Relaxed point defects in BaGe2O5 (Cmce)

Each is one defect in a periodic cell, named by the atoms that it adds and removes. Nearby atoms may have rearranged, and its site needn't be the most stable one. Unless it was free, the lattice is the bulk crystal's, which may come from another functional.

One Ba vacancy (Ba11Ge24O60), relaxed in r2SCAN:
95
Lattice="-8.319 -4.937 0 8.319 -4.937 0 0 0 14.3591" pbc="T T T"
Ba -2.778 -3.332 1.15
Ba 2.78 -3.331 1.15
O -1.346 -0.981 1.344
O 1.348 -0.979 1.343
O -2.803 -8.169 1.435
O 2.805 -8.168 1.434
O -4.166 -5.801 1.363
O -1.478 -5.802 1.354
O 1.483 -5.802 1.355
O 4.169 -5.8 1.363
O 0.001 -3.314 1.457
Ge 0.002 -5.044 1.994
Ge -5.637 -4.922 1.988
Ge 5.641 -4.923 1.988
Ge -2.76 -6.631 2.577
Ge 2.767 -6.631 2.576
Ge 0.002 -1.692 2.57
O -2.793 -4.964 3.426
O 2.793 -4.964 3.427
O -0.003 -0.029 3.407
O -4.156 -7.35 3.611
O 4.163 -7.351 3.606
O -1.362 -2.429 3.63
O 1.368 -2.429 3.624
O -1.453 -7.343 3.689
O 1.459 -7.341 3.693
O -5.588 -4.958 3.753
O 0 -5 3.755
O 5.586 -4.959 3.754
Ge 0.001 -6.643 4.584
Ge -2.765 -1.68 4.58
Ge 2.768 -1.679 4.578
Ge -2.767 -4.961 5.174
Ge 2.769 -4.961 5.175
Ge 0.001 -0.03 5.156
O 0.002 -8.202 5.759
O -4.209 -5.81 5.844
O 4.211 -5.811 5.843
O -2.774 -3.255 5.758
O 2.776 -3.254 5.757
O -1.337 -5.801 5.874
O 1.34 -5.801 5.875
O -1.428 -0.88 5.854
O 1.43 -0.881 5.852
Ba -5.545 -3.312 6.029
Ba 0.001 -3.314 6.025
Ba 5.548 -3.312 6.028
Ba -5.544 -6.559 8.301
Ba 0.001 -6.551 8.317
Ba 5.547 -6.559 8.3
O -1.431 -8.988 8.481
O 1.433 -8.989 8.48
O -4.192 -4.044 8.494
O -1.347 -4.046 8.5
O 1.349 -4.044 8.501
O 4.194 -4.045 8.493
O -2.778 -6.608 8.597
O 2.781 -6.608 8.597
O 0.002 -1.674 8.59
Ge 0.001 -9.838 9.169
Ge -2.771 -4.906 9.194
Ge 2.774 -4.905 9.194
Ge -2.774 -8.187 9.757
Ge 2.775 -8.188 9.757
Ge 0.001 -3.233 9.764
O -5.521 -4.928 10.544
O 5.525 -4.928 10.543
O 0.002 -4.896 10.562
O -1.37 -7.468 10.721
O 1.367 -7.468 10.715
O -1.402 -2.517 10.743
O 1.4 -2.517 10.749
O -4.157 -2.535 10.755
O 4.155 -2.536 10.75
O 0.002 -9.859 10.913
O -2.759 -4.924 10.944
O 2.763 -4.925 10.944
Ge 0 -8.203 11.771
Ge -2.771 -3.26 11.775
Ge 2.771 -3.26 11.775
Ge -5.518 -4.935 12.298
Ge 0.001 -4.897 12.314
Ge 5.52 -4.936 12.297
O -1.369 -9.008 12.948
O 1.371 -9.006 12.947
O 0.001 -6.6 12.865
O -2.791 -1.689 12.911
O 2.794 -1.689 12.911
O -4.105 -4.072 13.007
O 4.107 -4.071 13.005
O -1.421 -4.039 13.01
O 1.423 -4.041 13.011
Ba 0.002 -1.522 13.334
Ba -2.695 -6.626 13.356
Ba 2.698 -6.626 13.356

One Ba vacancy (Ba11Ge24O60, charge +2), loosely relaxed in r2SCAN:
95
Lattice="-8.319 -4.937 0 8.319 -4.937 0 0 0 14.3591" pbc="T T T"
O -7.112 -4.485 0.055
O -6.84 -5.377 1.044
Ba -2.692 -3.277 1.048
Ba 2.816 -3.303 1.149
O -4.132 -5.751 1.423
O -1.436 -5.743 1.433
O 1.532 -5.742 1.363
O 4.233 -5.718 1.396
O -1.288 -0.975 1.375
O -2.741 -8.125 1.528
O 2.985 -8.02 1.469
O 0.007 -3.254 1.469
Ge 0.063 -4.993 2.034
Ge 5.698 -4.887 2.043
Ge -5.423 -4.717 2.101
Ge 2.825 -6.518 2.598
Ge -2.701 -6.584 2.677
Ge -0.148 -1.757 2.677
O 1.501 -2.239 3.319
O 2.823 -4.868 3.444
O -0.013 -0.028 3.358
O -2.775 -4.899 3.46
O -4.119 -7.29 3.66
O -1.386 -7.308 3.723
O 1.484 -7.268 3.671
O 4.167 -7.267 3.669
O -1.398 -2.464 3.743
O 0.05 -4.92 3.792
O 5.643 -4.931 3.803
O -5.571 -4.845 3.82
Ge -5.552 -6.55 4.56
Ge 0.041 -6.58 4.606
Ge 5.533 -6.567 4.675
Ge -0.025 -9.851 5.123
Ge -2.793 -4.9 5.213
Ge 2.752 -4.907 5.19
O 2.696 -3.188 5.715
O 0.015 -8.167 5.753
O -2.812 -3.203 5.83
O 1.389 -0.887 5.776
O -4.239 -5.758 5.862
O 1.337 -5.767 5.892
O 6.891 -5.767 5.882
O -1.357 -5.747 5.889
O 4.189 -5.733 5.898
Ba -2.789 -8.199 6.04
Ba 2.751 -8.195 6.093
Ba -0.047 -3.286 6.116
Ba 2.66 -1.609 8.191
Ba -0.064 -6.547 8.252
Ba 5.47 -6.547 8.375
O 1.329 -8.923 8.547
O -2.898 -6.627 8.525
O -1.401 -4.059 8.5
O 6.812 -4.056 8.508
O -4.281 -4.037 8.473
O 1.276 -4.043 8.537
O 4.081 -3.988 8.571
O 2.667 -6.615 8.694
O -0.054 -1.677 8.655
Ge -2.851 -4.915 9.066
Ge 8.248 -4.904 9.206
Ge 2.68 -4.908 9.257
Ge -2.869 -8.166 9.713
Ge 2.679 -8.215 9.839
Ge -0.036 -3.274 9.806
O -5.721 -5.005 10.476
O -1.514 -7.338 10.627
O -0.064 -4.957 10.573
O 5.448 -4.854 10.578
O -1.471 -2.578 10.747
O -4.212 -2.593 10.778
O 1.336 -2.595 10.837
O -4.229 -7.347 10.855
O -2.949 -5.005 10.853
O -0.09 -9.799 10.96
O 1.364 -7.565 10.991
O 2.75 -4.955 10.995
Ge -0.269 -8.098 11.633
Ge -4.626 -5.603 11.672
Ge -2.811 -3.301 11.785
Ge 2.693 -3.37 11.887
Ge -0.021 -4.956 12.319
Ge 5.466 -4.971 12.32
O -1.395 -8.998 12.925
O -0.075 -6.668 12.884
O -4.085 -4.299 12.873
O 2.858 -1.765 12.889
O -2.817 -1.731 12.922
O -1.456 -4.109 12.979
O 1.382 -4.134 13.087
O 4.084 -4.126 13.061
Ba 0.042 -1.575 13.093
Ba 2.651 -6.828 13.34
Ba -2.589 -6.732 13.68

One Ba vacancy (Ba11Ge24O60, charge +1, atomic moments summing to 0.8 μB), loosely relaxed in r2SCAN:
95
Lattice="-8.319 -4.937 0 8.319 -4.937 0 0 0 14.3591" pbc="T T T"
O -7.066 -4.474 0.007
O -6.821 -5.344 0.982
Ba -2.691 -3.261 1.133
Ba 2.833 -3.311 1.207
O -4.134 -5.751 1.41
O -1.429 -5.738 1.435
O 1.534 -5.745 1.363
O 4.24 -5.71 1.388
O -1.281 -0.97 1.375
O -2.729 -8.122 1.529
O 2.973 -8.017 1.467
O 0.015 -3.25 1.465
Ge 0.07 -4.99 2.04
Ge 5.702 -4.884 2.059
Ge -5.4 -4.709 2.11
Ge 2.82 -6.523 2.633
Ge -2.693 -6.583 2.7
Ge -0.144 -1.745 2.694
O 1.505 -2.256 3.313
O 0.015 -0.045 3.363
O -2.791 -4.902 3.465
O 2.825 -4.873 3.453
O -4.132 -7.296 3.644
O -1.399 -7.313 3.743
O 1.495 -7.278 3.687
O 4.186 -7.288 3.651
O -1.393 -2.473 3.742
O -5.571 -4.857 3.815
O 0.045 -4.927 3.793
O 5.633 -4.934 3.807
Ge -5.552 -6.557 4.548
Ge 0.05 -6.596 4.573
Ge 5.528 -6.565 4.653
Ge 8.29 -4.922 5.107
Ge -2.793 -4.9 5.209
Ge 2.747 -4.913 5.188
O 2.696 -3.191 5.719
O 0.013 -8.177 5.756
O -2.812 -3.202 5.833
O 1.388 -0.894 5.776
O -4.24 -5.76 5.864
O 1.33 -5.759 5.907
O 6.89 -5.775 5.885
O -1.366 -5.737 5.909
O 4.181 -5.741 5.905
Ba -2.792 -8.204 5.982
Ba 2.75 -8.192 6.028
Ba -0.046 -3.285 6.073
Ba -0.063 -6.553 8.212
Ba 2.656 -1.607 8.151
Ba 5.465 -6.54 8.333
O -2.901 -6.625 8.531
O -1.4 -4.053 8.505
O 6.807 -4.058 8.511
O -4.283 -4.032 8.469
O 1.272 -4.038 8.542
O 1.322 -8.915 8.557
O 4.077 -3.984 8.576
O 2.658 -6.611 8.704
O -0.056 -1.675 8.662
Ge -2.853 -4.91 9.063
Ge 8.245 -4.903 9.213
Ge 2.675 -4.904 9.26
Ge -2.867 -8.166 9.709
Ge 2.676 -8.214 9.838
Ge -0.04 -3.276 9.804
O -5.715 -5.011 10.459
O -1.508 -7.342 10.627
O -0.064 -4.962 10.573
O 5.448 -4.851 10.581
O -4.21 -2.591 10.772
O -1.469 -2.579 10.759
O 1.323 -2.596 10.848
O -4.226 -7.348 10.863
O -2.949 -5.004 10.85
O -0.09 -9.801 10.968
O 1.378 -7.578 11.022
O 2.748 -4.95 10.999
Ge -0.265 -8.098 11.641
Ge -4.627 -5.606 11.665
Ge -2.819 -3.3 11.787
Ge 2.685 -3.365 11.892
Ge -0.03 -4.959 12.318
Ge 5.466 -4.962 12.323
O -1.397 -8.994 12.932
O -0.082 -6.667 12.891
O -4.092 -4.298 12.864
O 2.847 -1.76 12.885
O -2.819 -1.725 12.921
O -1.461 -4.107 12.983
O 1.375 -4.139 13.087
O 4.076 -4.125 13.062
Ba 0.02 -1.598 13.115
Ba 2.667 -6.795 13.373
Ba -2.598 -6.723 13.706
